Relaxed structures from a DFT study of these cases:
- the reaction Mg(NH3)* + NH3(g) → Mg(NH3)2* at a top Mg atom (originally bonded to 5 F) on MgF2(110)
- the reaction Mg(NH3)2* + 2 F* → Mg vacancy + MgF2(NH3)2(g) at a top Mg atom (originally bonded to 5 F) on MgF2(110)
- the reaction Mg* + 2 F* → Mg vacancy + MgF2(g) at a top Mg atom (originally bonded to 5 F) on MgF2(110)
- the reaction Mg* + 2 F* + 2 NH3(g) → Mg vacancy + MgF2(NH3)2(g) at a top Mg atom (originally bonded to 5 F) on MgF2(110)
- the vacancy left by removing a top Mg atom (originally bonded to 5 F) and 2 F on MgF2(110)
- the etch reaction MgF2(s) + 2 NH3(g) → MgF2(NH3)2(g) of bulk MgF2 (P42/mnm)
- a top Mg atom (originally bonded to 5 F) carrying 1 NH3 on MgF2(110)
- a top Mg atom (originally bonded to 5 F) carrying 2 NH3 on MgF2(110)

They can include metastable forms and reference structures, such as a clean host or a free molecule. Learned potentials proposed many of the starting structures, and made any amorphous part.

A slab (96 F, 6 H, 48 Mg and 2 N atoms), relaxed in r2SCAN+rVV10 with the first 40 atoms held:
152
Lattice="13.0206 0 0 6.5103 12.1487 0 0 0 30" pbc="T T F"
F 0.002 -0.001 6
F 6.512 -0.001 6
F 6.512 3.036 6
F 13.023 3.036 6
F 6.512 6.074 6
F 13.022 6.073 6
F 6.512 9.111 6
F 13.022 9.111 6
Mg 6.51 1.518 7.135
Mg 13.02 1.518 7.135
Mg 6.51 4.555 7.135
Mg 13.02 4.555 7.135
Mg 6.51 7.592 7.135
Mg 13.02 7.592 7.135
Mg 6.51 10.629 7.135
Mg 13.02 10.629 7.135
F 2.028 1.517 7.167
F 4.482 1.518 7.162
F 8.538 1.517 7.167
F 10.992 1.518 7.162
F 4.481 4.555 7.162
F 8.538 4.554 7.167
F 10.992 4.554 7.162
F 15.048 4.555 7.167
F 4.481 7.592 7.163
F 8.538 7.591 7.167
F 10.992 7.591 7.162
F 15.048 7.592 7.167
F 8.538 10.629 7.167
F 10.992 10.629 7.162
F 15.048 10.629 7.167
F 17.503 10.629 7.162
Mg 3.255 -0.001 7.346
Mg 9.765 -0.001 7.346
Mg 3.255 3.036 7.346
Mg 9.765 3.036 7.346
Mg 3.255 6.074 7.346
Mg 9.765 6.073 7.346
Mg 9.765 9.11 7.346
Mg 16.275 9.111 7.346
F 6.515 3.038 8.549
F 13.012 3.035 8.549
F 6.516 6.077 8.547
F 13.013 6.077 8.55
F 19.521 12.144 8.547
F 6.509 9.111 8.553
F 13.018 9.111 8.552
F 13.024 12.143 8.55
F 3.249 0.025 9.263
F 3.257 3.037 9.265
F 9.767 3.036 9.258
F 3.266 6.047 9.263
F 9.766 6.077 9.259
F 9.77 9.111 9.256
F 16.275 9.111 9.255
F 16.279 12.143 9.259
Mg 6.5 0 10.531
F 5.219 1.516 10.536
F 7.812 1.508 10.529
Mg 9.764 1.516 10.526
F 11.718 1.52 10.538
Mg 6.504 3.031 10.526
Mg 13.028 3.041 10.526
F 7.814 4.553 10.535
Mg 9.768 4.556 10.526
F 11.72 4.564 10.532
F 14.313 4.557 10.534
Mg 6.518 6.077 10.52
Mg 13.031 6.073 10.53
F 5.215 7.591 10.542
F 7.813 7.6 10.529
Mg 9.769 7.596 10.529
F 11.724 7.589 10.549
F 14.317 7.601 10.525
Mg 16.275 7.581 10.507
Mg 6.511 9.111 10.538
Mg 13.021 9.111 10.535
F 7.806 10.63 10.539
Mg 9.767 10.641 10.507
F 11.726 10.62 10.528
F 14.318 10.632 10.547
Mg 16.273 10.625 10.529
F 18.229 10.622 10.532
Mg 19.524 12.144 10.52
F 1.28 1.507 10.552
Mg 3.248 1.56 10.604
Mg 3.263 4.512 10.605
F 5.231 4.565 10.556
F 9.765 3.036 11.803
F 9.761 6.077 11.807
F 16.232 6.1 11.789
F 9.758 9.117 11.802
F 16.283 9.104 11.802
F 9.808 12.122 11.789
F 16.279 12.144 11.807
F 3.254 3.035 11.859
F 6.488 0 12.531
F 6.575 2.999 12.511
F 12.962 3.072 12.512
F 6.574 6.104 12.511
F 13.044 6.073 12.53
F 6.512 9.111 12.536
F 13.023 9.111 12.529
F 19.473 12.118 12.512
Mg 3.252 0.046 13.674
F 1.997 1.521 13.708
Mg 9.767 3.036 13.707
F 4.516 4.551 13.695
Mg 3.26 6.027 13.675
Mg 9.775 6.081 13.712
Mg 9.767 9.13 13.708
Mg 16.276 9.091 13.707
Mg 16.268 12.14 13.713
Mg 13.03 1.526 13.829
Mg 6.504 4.545 13.825
Mg 6.504 1.509 13.927
F 8.544 1.519 13.918
F 10.996 1.506 13.907
F 8.537 4.566 13.909
F 10.989 4.555 13.914
Mg 13.029 4.564 13.923
F 4.482 7.574 13.906
Mg 6.506 7.585 13.939
F 10.993 7.608 13.889
Mg 13.026 7.592 13.939
F 15.053 7.571 13.924
Mg 6.517 10.636 13.941
F 8.541 10.647 13.906
Mg 13.017 10.629 13.938
F 15.05 10.614 13.889
F 10.99 10.651 13.923
F 8.54 7.593 13.955
F 17.504 10.627 13.953
F 4.483 1.499 14.091
F 15.05 4.575 14.089
Mg 3.261 3.041 14.456
F 0.098 0.049 15.067
F 6.575 -0.001 15.088
F 12.996 3.016 15.061
F 6.528 3.059 15.06
F 6.411 6.023 15.065
F 12.96 6.072 15.087
F 6.511 9.11 15.087
F 13.021 9.111 15.084
H 1.777 1.158 16.146
H 4.778 4.939 16.128
N 2.251 2.049 16.288
N 4.264 4.071 16.284
H 1.466 2.694 16.39
H 5.018 3.399 16.427
H 2.722 1.99 17.183
H 3.772 4.176 17.163

A slab (96 F, 6 H, 48 Mg and 2 N atoms), relaxed in r2SCAN+rVV10 with the first 40 atoms held:
152
Lattice="13.0206 0 0 6.5103 12.1487 0 0 0 30" pbc="T T F"
F 0.002 -0.001 6
F 6.512 -0.001 6
F 6.512 3.036 6
F 13.023 3.036 6
F 6.512 6.074 6
F 13.022 6.073 6
F 6.512 9.111 6
F 13.022 9.111 6
Mg 6.51 1.518 7.135
Mg 13.02 1.518 7.135
Mg 6.51 4.555 7.135
Mg 13.02 4.555 7.135
Mg 6.51 7.592 7.135
Mg 13.02 7.592 7.135
Mg 6.51 10.629 7.135
Mg 13.02 10.629 7.135
F 2.028 1.517 7.167
F 4.482 1.518 7.162
F 8.538 1.517 7.167
F 10.992 1.518 7.162
F 4.481 4.555 7.162
F 8.538 4.554 7.167
F 10.992 4.554 7.162
F 15.048 4.555 7.167
F 4.481 7.592 7.163
F 8.538 7.591 7.167
F 10.992 7.591 7.162
F 15.048 7.592 7.167
F 8.538 10.629 7.167
F 10.992 10.629 7.162
F 15.048 10.629 7.167
F 17.503 10.629 7.162
Mg 3.255 -0.001 7.346
Mg 9.765 -0.001 7.346
Mg 3.255 3.036 7.346
Mg 9.765 3.036 7.346
Mg 3.255 6.074 7.346
Mg 9.765 6.073 7.346
Mg 9.765 9.11 7.346
Mg 16.275 9.111 7.346
F 6.516 3.038 8.549
F 13.012 3.034 8.549
F 6.517 6.076 8.547
F 13.013 6.077 8.55
F 19.521 12.145 8.548
F 6.509 9.11 8.554
F 13.018 9.11 8.551
F 13.025 12.144 8.55
F 3.247 0.025 9.263
F 3.256 3.035 9.265
F 9.766 3.036 9.258
F 3.264 6.048 9.263
F 9.764 6.077 9.259
F 9.769 9.11 9.255
F 16.274 9.111 9.255
F 16.278 12.144 9.259
Mg 6.499 -0.001 10.531
F 5.218 1.515 10.535
F 7.811 1.508 10.531
Mg 9.763 1.516 10.526
F 11.717 1.52 10.537
Mg 6.503 3.031 10.526
Mg 13.027 3.041 10.526
F 7.813 4.552 10.536
Mg 9.767 4.556 10.526
F 11.719 4.564 10.531
F 14.313 4.557 10.533
Mg 6.518 6.076 10.521
Mg 13.03 6.073 10.531
F 5.215 7.591 10.541
F 7.813 7.599 10.53
Mg 9.769 7.596 10.529
F 11.724 7.589 10.548
F 14.316 7.601 10.526
Mg 16.275 7.581 10.507
Mg 6.51 9.11 10.538
Mg 13.02 9.11 10.534
F 7.805 10.629 10.541
Mg 9.767 10.64 10.507
F 11.725 10.619 10.527
F 14.317 10.631 10.548
Mg 16.272 10.625 10.528
F 18.227 10.621 10.53
Mg 19.523 12.144 10.521
F 1.279 1.507 10.555
Mg 3.247 1.56 10.607
Mg 3.263 4.512 10.603
F 5.23 4.565 10.553
F 9.765 3.036 11.804
F 9.762 6.077 11.808
F 16.231 6.098 11.788
F 9.758 9.117 11.802
F 16.282 9.104 11.801
F 9.811 12.12 11.789
F 16.28 12.144 11.807
F 3.256 3.038 11.858
F 6.571 3 12.512
F 12.958 3.075 12.511
F 6.57 6.103 12.513
F 13.041 6.073 12.531
F 6.509 9.109 12.536
F 13.02 9.111 12.529
F 12.995 12.147 12.53
F 19.467 12.116 12.512
Mg 3.249 0.044 13.675
F 1.995 1.52 13.689
Mg 9.764 3.036 13.707
F 4.512 4.551 13.705
Mg 3.259 6.028 13.673
Mg 9.773 6.08 13.713
Mg 9.764 9.129 13.707
Mg 16.276 9.092 13.707
Mg 16.268 12.14 13.711
Mg 13.03 1.528 13.825
Mg 6.5 4.544 13.829
Mg 6.502 1.508 13.925
F 8.543 1.517 13.915
F 10.995 1.506 13.909
F 8.535 4.566 13.908
F 10.987 4.553 13.921
Mg 13.028 4.563 13.928
F 4.48 7.575 13.904
Mg 6.503 7.583 13.941
F 10.991 7.607 13.89
Mg 13.024 7.591 13.937
F 15.051 7.572 13.923
Mg 6.516 10.635 13.94
F 8.539 10.646 13.904
F 10.988 10.649 13.925
Mg 13.016 10.63 13.938
F 15.049 10.614 13.887
F 8.538 7.592 13.954
F 17.502 10.628 13.956
F 4.481 1.494 14.089
F 15.05 4.575 14.092
Mg 3.252 3.032 14.455
F 6.573 0 15.088
F 0.103 0.05 15.065
F 13.005 3.013 15.06
F 6.531 3.055 15.06
F 6.406 6.021 15.067
F 12.959 6.074 15.088
F 6.508 9.11 15.087
F 13.022 9.111 15.084
H 1.729 1.133 16.119
H 4.759 4.896 16.13
N 2.25 1.996 16.278
N 4.262 4.021 16.293
H 1.503 2.672 16.44
H 5.025 3.358 16.434
H 2.755 1.881 17.15
H 3.777 4.123 17.177

A molecule (2 F, 6 H, 1 Mg and 2 N atoms), relaxed in r2SCAN+rVV10:
11
pbc="F F F"
Mg -0.623 0.402 -0.307
F -1.263 -0.475 -1.739
F -0.918 1.885 0.663
N 1.409 0.767 -0.94
H 1.562 1.758 -0.783
H 1.427 0.603 -1.941
H 2.204 0.279 -0.546
N -0.866 -1.118 1.207
H -1.343 -0.666 1.981
H -0.088 -1.632 1.6
H -1.5 -1.802 0.806
